Relaxed structures from a DFT study of the Si vacancy at the Si core of the Frank partial of vacancy type in SiC (P63mc)

They can include metastable forms and reference structures, such as a clean host or a free molecule. Learned potentials proposed many of the starting structures, and made any amorphous part.

The defect in the dipole's cell (C360Si359, charge -2), relaxed in r2SCAN:
719
Lattice="15.9459 -19.0004 0.0069 16.0182 19.0004 0.1043 0 0 12.3107" pbc="T T T"
C 15.932 -9.075 0.032
Si 19.47 -8.44 0.046
C 14.196 -6.485 0.05
C 19.479 -6.553 0.065
Si 15.982 -5.931 0.065
Si 21.235 -5.872 0.068
C 16.031 -4.06 0.097
C 21.247 -4.013 0.085
C 10.711 -3.704 0.066
Si 17.796 -3.44 0.099
Si 12.55 -3.335 0.099
C 17.872 -1.567 0.133
Si 16.135 -0.937 0.147
Si 21.356 -0.931 0.136
C 8.987 2.862 0.12
C 19.513 3.416 0.134
Si 26.555 3.472 0.103
Si 21.276 3.968 0.122
Si 16.037 4.055 0.142
C 26.589 5.355 0.115
C 10.686 5.602 0.114
Si 7.11 5.744 0.067
C 21.284 5.838 0.095
C 16.011 5.927 0.116
Si 12.455 6.375 0.115
Si 17.772 6.568 0.107
C 7.123 7.651 0.064
C 12.466 8.251 0.095
C 17.768 8.459 0.088
Si 10.658 8.685 0.085
Si 15.99 9.077 0.089
C 10.662 10.564 0.064
C 12.693 -1.51 0.178
Si 10.981 -0.87 0.23
C 28.228 -0.423 0.153
C 16.134 0.928 0.177
C 21.4 0.913 0.214
Si 14.397 1.549 0.197
Si 19.608 1.547 0.175
C 14.297 3.408 0.155
Si 10.731 3.744 0.151
C 11.045 0.918 0.289
Si 9.223 1.023 0.397
Si 6.348 0.231 1.228
C 25.395 0.438 1.326
C 8 -3.314 1.408
Si 4.455 -2.306 1.424
C 4.494 -0.358 1.353
Si 0.792 0.31 1.449
C 16.776 -16.759 1.482
C 18.61 -14.203 1.526
C 13.232 -14.024 1.518
Si 15.025 -13.491 1.524
Si 20.396 -13.522 1.55
C 15.04 -11.566 1.55
C 9.721 -11.063 1.538
Si 13.286 -10.815 1.545
C 7.942 -8.375 1.507
Si 11.514 -8.14 1.545
C 6.166 -5.67 1.48
Si 7.97 -5.219 1.465
C 2.634 -2.906 1.454
Si 24.254 -1.091 1.498
Si 27.319 0.453 1.469
C 6.345 2.285 1.482
Si 2.649 2.871 1.477
C 20.397 -11.59 1.574
Si 18.601 -11.002 1.563
C 18.595 -9.1 1.58
C 13.266 -8.92 1.561
C 23.925 -8.749 1.598
Si 16.827 -8.46 1.577
Si 22.118 -8.308 1.594
C 16.843 -6.569 1.6
C 22.119 -6.442 1.604
C 11.521 -6.258 1.559
Si 18.611 -5.94 1.607
Si 13.34 -5.83 1.591
Si 23.874 -5.716 1.6
C 18.646 -4.066 1.632
C 13.399 -3.98 1.633
C 23.854 -3.904 1.599
Si 15.184 -3.418 1.641
Si 20.399 -3.406 1.629
Si 9.818 -3.009 1.608
Si 25.508 -2.971 1.582
C 29.135 -2.984 1.594
C 30.944 -0.317 1.576
C 27.375 2.555 1.594
Si 29.186 3.02 1.594
Si 8.032 3.305 1.632
Si 23.885 3.813 1.596
C 8.025 5.215 1.618
C 23.929 5.664 1.606
C 18.644 5.926 1.646
Si 25.747 6.048 1.639
Si 9.773 6.096 1.645
Si 20.42 6.501 1.633
C 9.795 7.979 1.627
Si 7.98 8.374 1.604
C 15.121 8.419 1.631
C 20.418 8.387 1.619
Si 23.99 8.737 1.618
Si 13.327 8.943 1.629
Si 18.656 9.075 1.622
C 13.318 10.838 1.609
C 18.643 10.972 1.608
Si 11.51 11.308 1.599
Si 22.201 11.421 1.605
Si 16.858 11.63 1.606
C 11.497 13.221 1.585
C 16.846 13.547 1.59
Si 13.232 14.086 1.594
Si 18.638 14.173 1.582
Si 14.98 16.746 1.575
C 15.277 -1.554 1.684
C 20.482 -1.543 1.667
Si 13.552 -0.915 1.714
Si 18.735 -0.939 1.674
C 13.571 0.926 1.745
C 18.736 0.927 1.705
Si 16.985 1.561 1.703
C 11.68 3.32 1.701
C 16.905 3.436 1.679
C 22.103 3.357 1.679
Si 13.411 3.989 1.688
Si 18.654 4.049 1.671
C 13.37 5.838 1.657
Si 15.124 6.535 1.651
C 9.952 -1.178 1.798
Si 11.831 1.506 1.801
Si 22.237 1.508 1.843
C 8.766 -0.068 2.044
C 7.285 -0.558 2.611
Si 24.539 1.279 2.798
Si 7.18 -2.507 2.902
Si 3.565 0.301 2.931
C 14.043 -16.694 3.03
Si 15.865 -16.107 3.029
Si 8.847 -7.841 3.046
C 8.834 -5.942 3.022
Si 5.313 -4.945 3.011
C 5.349 -3.002 2.973
C 1.736 -0.329 2.975
C 3.582 2.235 3.008
Si 5.395 2.906 3.031
C 15.909 -14.174 3.059
Si 17.704 -13.562 3.07
Si 12.38 -13.293 3.06
C 17.714 -11.639 3.097
C 12.38 -11.372 3.079
Si 15.938 -10.972 3.093
Si 21.26 -10.889 3.122
Si 10.635 -10.554 3.076
C 15.934 -9.073 3.111
C 21.25 -9 3.128
C 10.602 -8.663 3.08
Si 14.177 -8.363 3.106
Si 19.472 -8.438 3.125
Si 24.8 -8.043 3.14
C 14.196 -6.484 3.128
C 19.481 -6.549 3.143
C 24.804 -6.176 3.138
Si 15.983 -5.93 3.143
Si 21.24 -5.866 3.144
Si 10.662 -5.567 3.097
Si 26.528 -5.259 3.133
C 10.711 -3.703 3.144
Si 23.004 -3.313 3.125
C 26.497 -3.332 3.128
Si 28.186 -2.336 3.11
C 23.172 -1.414 3.092
C 28.094 -0.268 3.102
Si 29.98 0.339 3.098
C 24.713 3.099 3.101
Si 26.563 3.329 3.137
C 5.377 4.87 3.082
Si 7.111 5.744 3.144
Si 23.072 6.336 3.148
C 7.124 7.651 3.142
C 10.664 10.56 3.142
C 21.304 10.849 3.145
C 15.977 10.972 3.149
Si 14.177 11.548 3.147
Si 19.538 11.586 3.143
C 14.157 13.473 3.135
C 19.532 13.504 3.124
Si 15.933 14.182 3.128
C 15.918 16.104 3.115
Si 17.731 16.747 3.098
C 16.031 -4.059 3.174
C 21.257 -3.999 3.159
Si 17.796 -3.439 3.175
Si 12.55 -3.334 3.176
C 17.871 -1.565 3.207
Si 16.135 -0.936 3.222
Si 21.374 -0.913 3.202
C 16.137 0.93 3.243
C 8.987 2.862 3.197
C 14.296 3.408 3.23
C 19.496 3.42 3.216
Si 10.731 3.744 3.228
Si 21.254 3.988 3.207
Si 16.035 4.054 3.215
C 26.598 5.265 3.161
C 10.686 5.601 3.191
C 16.01 5.926 3.191
C 21.274 5.852 3.178
Si 12.456 6.373 3.192
Si 17.771 6.568 3.182
C 12.467 8.248 3.172
C 23.072 8.213 3.154
C 17.768 8.459 3.164
Si 10.659 8.682 3.163
Si 21.319 8.959 3.156
Si 15.991 9.075 3.166
C 12.692 -1.509 3.255
Si 10.981 -0.869 3.307
C 21.3 0.918 3.33
Si 14.398 1.55 3.269
Si 19.563 1.549 3.266
C 11.045 0.918 3.365
Si 9.223 1.023 3.474
Si 6.351 0.231 4.306
C 4.5 -0.358 4.432
C 25.265 0.463 4.431
Si 7.971 -5.22 4.543
C 8.001 -3.314 4.487
C 2.637 -2.907 4.532
Si 4.458 -2.306 4.502
Si 0.788 0.314 4.523
C 16.778 -16.758 4.565
C 18.612 -14.203 4.605
C 13.227 -14.036 4.595
Si 15.024 -13.494 4.603
Si 20.397 -13.522 4.629
C 15.038 -11.57 4.626
C 9.726 -11.089 4.607
Si 18.602 -11.001 4.642
Si 13.282 -10.822 4.623
C 13.265 -8.925 4.637
C 7.945 -8.378 4.583
Si 11.515 -8.139 4.623
C 11.521 -6.257 4.637
C 6.167 -5.672 4.558
Si 24.234 -1.099 4.61
C 30.902 -0.314 4.646
Si 27.201 0.521 4.59
C 6.345 2.285 4.561
Si 2.653 2.871 4.558
Si 14.978 16.748 4.649
C 20.397 -11.591 4.653
C 18.596 -9.099 4.658
C 23.923 -8.753 4.677
Si 16.828 -8.459 4.656
Si 22.118 -8.309 4.671
C 16.844 -6.568 4.678
C 22.118 -6.441 4.681
Si 18.611 -5.939 4.685
Si 13.34 -5.829 4.669
Si 23.87 -5.711 4.674
C 18.647 -4.065 4.707
C 13.399 -3.979 4.711
C 23.845 -3.892 4.669
Si 15.183 -3.417 4.718
Si 20.4 -3.406 4.704
Si 9.818 -3.009 4.686
Si 25.504 -2.973 4.67
C 29.118 -2.946 4.661
C 20.491 -1.545 4.731
Si 18.734 -0.939 4.746
C 27.363 2.524 4.675
Si 29.184 3.015 4.679
Si 8.033 3.305 4.711
C 22.091 3.362 4.75
Si 23.884 3.794 4.656
Si 18.638 4.055 4.747
C 8.025 5.215 4.697
C 23.93 5.649 4.673
C 13.371 5.838 4.735
C 18.637 5.931 4.724
Si 25.754 6.005 4.699
Si 9.774 6.095 4.723
Si 15.125 6.534 4.728
Si 20.411 6.513 4.71
C 9.795 7.978 4.705
Si 7.979 8.371 4.683
C 15.123 8.417 4.709
C 20.414 8.395 4.696
Si 23.992 8.731 4.692
Si 13.328 8.938 4.707
Si 18.653 9.077 4.7
C 13.319 10.831 4.687
C 18.642 10.973 4.685
Si 11.512 11.3 4.68
Si 22.202 11.419 4.682
Si 16.858 11.629 4.684
C 11.499 13.212 4.668
C 16.849 13.545 4.667
Si 13.227 14.086 4.666
Si 18.641 14.172 4.66
C 15.276 -1.553 4.759
Si 13.551 -0.914 4.79
C 13.572 0.927 4.819
C 18.695 0.926 4.788
Si 16.961 1.561 4.784
C 11.68 3.32 4.778
C 16.893 3.437 4.758
Si 13.411 3.988 4.766
C 9.953 -1.178 4.876
Si 11.831 1.506 4.877
Si 22.177 1.513 4.923
C 8.768 -0.068 5.123
C 7.286 -0.558 5.689
Si 24.48 1.266 5.937
Si 7.181 -2.507 5.981
C 1.73 -0.33 6.045
Si 3.561 0.3 6.005
C 14.029 -16.699 6.113
Si 15.856 -16.111 6.113
C 15.904 -14.177 6.138
Si 17.7 -13.564 6.148
Si 12.374 -13.304 6.141
Si 10.634 -10.563 6.147
Si 8.847 -7.843 6.122
C 8.835 -5.944 6.1
Si 5.313 -4.946 6.089
C 5.35 -3.003 6.051
C 28.03 -0.275 6.145
C 3.579 2.234 6.088
Si 5.394 2.905 6.11
C 17.712 -11.641 6.174
C 12.378 -11.381 6.157
Si 15.935 -10.975 6.171
Si 21.26 -10.889 6.2
C 15.933 -9.075 6.188
C 21.25 -9.001 6.205
C 10.6 -8.668 6.153
Si 14.177 -8.366 6.182
Si 19.471 -8.439 6.203
Si 24.8 -8.043 6.216
C 19.479 -6.551 6.221
C 14.195 -6.486 6.205
C 24.802 -6.177 6.21
Si 15.981 -5.931 6.22
Si 21.237 -5.869 6.222
Si 10.662 -5.567 6.175
Si 26.526 -5.262 6.215
C 21.251 -4.005 6.236
C 10.711 -3.703 6.222
Si 22.994 -3.32 6.206
C 26.49 -3.34 6.209
Si 28.169 -2.332 6.201
C 23.148 -1.423 6.178
Si 29.948 0.335 6.192
C 24.692 3.093 6.179
Si 26.545 3.309 6.231
C 5.377 4.869 6.162
C 26.592 5.249 6.235
Si 7.111 5.743 6.223
C 21.267 5.863 6.248
Si 23.069 6.34 6.215
C 7.124 7.65 6.221
C 23.071 8.215 6.226
C 17.768 8.46 6.244
Si 10.659 8.682 6.242
Si 21.318 8.959 6.233
Si 15.991 9.075 6.244
C 10.664 10.56 6.222
C 21.303 10.849 6.223
C 15.976 10.972 6.226
Si 14.176 11.548 6.221
Si 19.538 11.586 6.221
C 14.156 13.473 6.202
C 19.533 13.504 6.202
Si 15.932 14.182 6.202
C 15.915 16.104 6.184
Si 17.729 16.746 6.172
C 16.029 -4.06 6.251
Si 17.793 -3.44 6.251
Si 12.55 -3.334 6.254
C 17.865 -1.566 6.278
C 12.694 -1.508 6.333
Si 16.13 -0.935 6.297
Si 21.354 -0.918 6.277
C 16.124 0.93 6.326
Si 14.39 1.55 6.349
Si 19.524 1.552 6.337
C 8.987 2.862 6.276
C 14.293 3.409 6.31
C 19.482 3.424 6.288
Si 10.732 3.744 6.306
Si 21.235 4.005 6.272
Si 16.032 4.055 6.296
C 10.686 5.601 6.27
C 16.009 5.927 6.271
Si 12.456 6.373 6.271
Si 17.77 6.57 6.262
C 12.467 8.248 6.251
Si 10.982 -0.869 6.385
C 11.047 0.919 6.444
C 21.247 0.913 6.396
Si 9.224 1.023 6.553
Si 6.349 0.23 7.383
C 4.494 -0.359 7.509
C 16.765 -16.762 7.646
C 6.167 -5.672 7.635
Si 7.97 -5.22 7.621
C 8.001 -3.314 7.564
C 2.634 -2.907 7.608
Si 4.455 -2.307 7.579
Si 0.775 0.307 7.595
C 25.24 0.447 7.581
C 6.345 2.284 7.639
Si 2.643 2.868 7.638
C 18.607 -14.206 7.684
C 13.218 -14.042 7.676
Si 15.014 -13.501 7.683
Si 20.394 -13.524 7.708
C 15.035 -11.574 7.704
C 20.396 -11.592 7.731
C 9.723 -11.082 7.68
Si 18.6 -11.004 7.721
Si 13.279 -10.826 7.701
C 18.595 -9.102 7.736
C 13.264 -8.928 7.714
Si 16.826 -8.462 7.734
C 7.944 -8.379 7.66
Si 22.117 -8.309 7.748
Si 11.514 -8.142 7.698
C 11.521 -6.259 7.714
Si 13.34 -5.83 7.746
Si 23.87 -5.717 7.749
C 23.843 -3.906 7.74
C 29.125 -2.981 7.722
Si 24.206 -1.115 7.707
C 30.912 -0.319 7.715
Si 23.858 3.827 7.714
C 23.92 5.671 7.741
C 16.846 13.547 7.743
Si 13.228 14.087 7.736
Si 18.638 14.172 7.737
Si 14.97 16.746 7.721
C 23.924 -8.75 7.756
C 16.841 -6.571 7.756
C 22.116 -6.444 7.758
Si 18.608 -5.943 7.763
C 18.64 -4.07 7.785
C 13.399 -3.98 7.788
Si 15.184 -3.418 7.796
Si 20.39 -3.414 7.779
Si 9.818 -3.009 7.764
Si 25.497 -2.973 7.753
C 15.278 -1.553 7.839
C 20.46 -1.554 7.796
Si 18.716 -0.939 7.819
Si 27.216 0.466 7.76
C 27.345 2.512 7.771
Si 29.16 3.002 7.772
Si 8.033 3.304 7.789
C 16.894 3.438 7.838
C 22.064 3.389 7.804
Si 13.411 3.989 7.846
Si 18.641 4.056 7.829
C 8.025 5.215 7.775
C 13.371 5.838 7.814
C 18.64 5.931 7.805
Si 25.747 6.016 7.77
Si 9.774 6.096 7.801
Si 15.125 6.535 7.808
Si 20.415 6.509 7.793
C 9.795 7.978 7.783
Si 7.98 8.373 7.761
C 15.122 8.418 7.788
C 20.416 8.392 7.777
Si 23.991 8.73 7.768
Si 13.327 8.942 7.785
Si 18.654 9.076 7.779
C 13.318 10.837 7.765
C 18.642 10.973 7.763
Si 11.51 11.307 7.761
Si 22.201 11.419 7.76
Si 16.858 11.63 7.761
C 11.496 13.218 7.751
Si 13.552 -0.914 7.87
C 13.572 0.927 7.902
C 18.68 0.927 7.87
Si 22.116 1.54 7.939
Si 16.952 1.562 7.865
C 11.68 3.32 7.857
C 9.953 -1.178 7.954
Si 11.831 1.506 7.958
C 8.767 -0.068 8.2
C 7.285 -0.558 8.766
Si 24.304 1.352 8.912
C 5.348 -3.003 9.128
Si 7.18 -2.508 9.058
C 28.158 -0.413 9.086
C 1.721 -0.332 9.123
Si 3.554 0.299 9.082
Si 15.824 -16.126 9.196
C 15.894 -14.187 9.216
Si 17.692 -13.57 9.226
Si 12.363 -13.306 9.22
C 12.377 -11.378 9.236
Si 15.932 -10.979 9.249
Si 10.633 -10.562 9.223
C 10.6 -8.667 9.231
Si 8.847 -7.843 9.2
C 8.834 -5.944 9.177
Si 5.312 -4.946 9.167
C 23.077 -1.483 9.221
C 3.577 2.233 9.164
Si 5.392 2.904 9.187
C 24.663 3.133 9.222
C 5.376 4.868 9.238
Si 17.723 16.746 9.249
C 17.708 -11.645 9.252
Si 21.26 -10.888 9.278
C 15.931 -9.078 9.266
C 21.25 -8.998 9.285
Si 14.176 -8.365 9.258
Si 19.47 -8.441 9.281
Si 24.799 -8.035 9.297
C 19.477 -6.554 9.299
C 14.195 -6.485 9.282
C 24.802 -6.166 9.291
Si 15.981 -5.931 9.297
Si 21.233 -5.874 9.3
Si 10.662 -5.568 9.252
Si 26.523 -5.235 9.298
C 16.03 -4.06 9.33
C 21.24 -4.015 9.313
C 10.711 -3.704 9.299
Si 17.794 -3.44 9.331
Si 12.55 -3.334 9.332
Si 22.98 -3.341 9.272
C 26.488 -3.307 9.291
Si 28.189 -2.278 9.253
Si 21.319 -0.932 9.33
Si 29.876 0.289 9.266
C 30.007 2.277 9.304
Si 26.503 3.334 9.306
C 26.576 5.278 9.302
C 10.686 5.602 9.348
Si 7.11 5.743 9.3
C 21.275 5.852 9.336
Si 23.074 6.336 9.3
Si 12.456 6.374 9.349
Si 17.772 6.569 9.342
C 7.123 7.651 9.298
C 23.074 8.213 9.307
C 12.466 8.25 9.328
C 17.768 8.46 9.322
Si 10.658 8.684 9.32
Si 21.32 8.959 9.313
Si 15.991 9.077 9.322
C 10.662 10.563 9.3
C 21.304 10.849 9.301
C 15.975 10.975 9.304
Si 14.175 11.555 9.3
Si 19.537 11.587 9.299
C 14.153 13.482 9.282
C 19.531 13.504 9.28
Si 15.929 14.185 9.279
C 15.913 16.104 9.261
C 17.869 -1.566 9.364
C 12.694 -1.509 9.411
Si 16.133 -0.936 9.38
C 16.13 0.93 9.413
C 21.243 0.906 9.446
Si 14.394 1.55 9.432
Si 19.527 1.548 9.412
C 8.987 2.862 9.353
C 14.295 3.408 9.389
C 19.493 3.421 9.37
Si 10.732 3.744 9.385
Si 21.254 3.989 9.357
Si 16.035 4.055 9.377
C 16.011 5.927 9.35
Si 10.982 -0.869 9.463
C 11.046 0.918 9.522
Si 9.223 1.023 9.631
Si 6.347 0.23 10.46
C 8 -3.314 10.642
C 4.493 -0.359 10.585
C 16.766 -16.766 10.718
C 7.943 -8.377 10.739
C 6.166 -5.671 10.713
Si 7.97 -5.22 10.698
C 2.632 -2.906 10.685
Si 4.453 -2.307 10.657
Si 0.765 0.304 10.673
C 24.042 0.769 10.691
C 6.344 2.284 10.716
Si 2.642 2.866 10.711
C 18.607 -14.207 10.759
C 13.199 -14.054 10.755
Si 15.001 -13.512 10.758
Si 20.394 -13.524 10.784
C 15.031 -11.578 10.782
C 20.395 -11.592 10.808
C 9.723 -11.074 10.76
Si 18.599 -11.005 10.797
Si 13.282 -10.818 10.774
C 18.594 -9.102 10.813
C 13.264 -8.922 10.79
C 23.924 -8.749 10.833
Si 16.826 -8.462 10.81
Si 22.122 -8.301 10.826
Si 11.513 -8.141 10.776
C 16.842 -6.57 10.833
C 22.125 -6.429 10.837
C 11.52 -6.258 10.791
Si 18.609 -5.942 10.841
Si 13.34 -5.83 10.823
Si 23.882 -5.682 10.828
C 23.861 -3.85 10.823
Si 9.818 -3.009 10.841
C 29.127 -2.951 10.808
Si 25.512 -2.856 10.821
Si 23.991 -1.064 10.788
C 30.903 -0.331 10.791
Si 23.892 3.807 10.813
C 23.928 5.658 10.834
Si 7.979 8.374 10.838
Si 23.991 8.733 10.848
C 13.318 10.838 10.842
C 18.643 10.973 10.841
Si 11.511 11.311 10.835
Si 22.201 11.42 10.838
Si 16.857 11.632 10.839
C 11.5 13.221 10.822
C 16.846 13.548 10.822
Si 13.226 14.108 10.818
Si 18.637 14.173 10.814
Si 14.969 16.747 10.8
C 18.644 -4.068 10.865
C 13.399 -3.98 10.866
Si 15.184 -3.418 10.874
Si 20.397 -3.412 10.862
C 15.278 -1.554 10.918
C 20.482 -1.548 10.893
Si 13.552 -0.915 10.948
Si 18.73 -0.941 10.907
Si 22.216 1.46 10.939
C 27.195 2.694 10.901
Si 29.08 2.942 10.855
Si 8.032 3.305 10.866
C 11.68 3.32 10.935
C 22.12 3.321 10.887
C 16.902 3.436 10.918
Si 13.411 3.989 10.924
Si 18.65 4.052 10.908
C 8.024 5.215 10.852
C 13.371 5.839 10.892
C 18.643 5.928 10.884
Si 25.75 6.03 10.852
Si 9.773 6.096 10.878
Si 15.125 6.536 10.885
Si 20.419 6.506 10.873
C 9.794 7.979 10.86
C 15.121 8.419 10.865
C 20.417 8.39 10.856
Si 13.327 8.944 10.863
Si 18.655 9.076 10.857
C 9.952 -1.178 11.032
C 13.572 0.926 10.981
C 18.712 0.925 10.959
Si 11.831 1.506 11.036
Si 16.972 1.56 10.951
C 8.766 -0.069 11.277
C 7.284 -0.558 11.843
Si 25.151 1.408 12.021
Si 7.179 -2.508 12.135
Si 5.312 -4.945 12.244
C 5.348 -3.002 12.206
C 1.724 -0.331 12.201
Si 3.556 0.3 12.159
C 3.579 2.233 12.24
Si 15.837 -16.123 12.258
C 15.899 -14.183 12.291
Si 17.696 -13.567 12.301
Si 12.382 -13.275 12.296
C 17.71 -11.643 12.329
C 12.387 -11.359 12.313
Si 15.934 -10.976 12.323
Si 10.634 -10.558 12.305
C 10.6 -8.664 12.31
Si 14.176 -8.364 12.336
Si 8.846 -7.842 12.278
C 8.834 -5.943 12.255
Si 10.662 -5.568 12.33
Si 29.928 0.28 12.34
Si 5.393 2.904 12.263
C 5.376 4.869 12.315
C 15.914 16.105 12.343
Si 17.725 16.747 12.328
Si 21.26 -10.887 12.354
C 21.251 -8.998 12.359
Si 24.8 -8.033 12.37
C 24.803 -6.164 12.365
Si 26.526 -5.233 12.359
Si 22.991 -3.342 12.378
C 26.497 -3.303 12.351
Si 28.211 -2.282 12.362
C 23.1 -1.486 12.38
C 30.031 2.277 12.369
C 24.703 3.148 12.367
Si 23.078 6.336 12.382
C 23.075 8.213 12.386
Si 21.321 8.959 12.39
C 21.304 10.849 12.379
C 15.975 10.975 12.381
Si 14.175 11.556 12.377
Si 19.538 11.587 12.376
C 14.153 13.483 12.361
C 19.531 13.505 12.357
Si 15.929 14.186 12.359
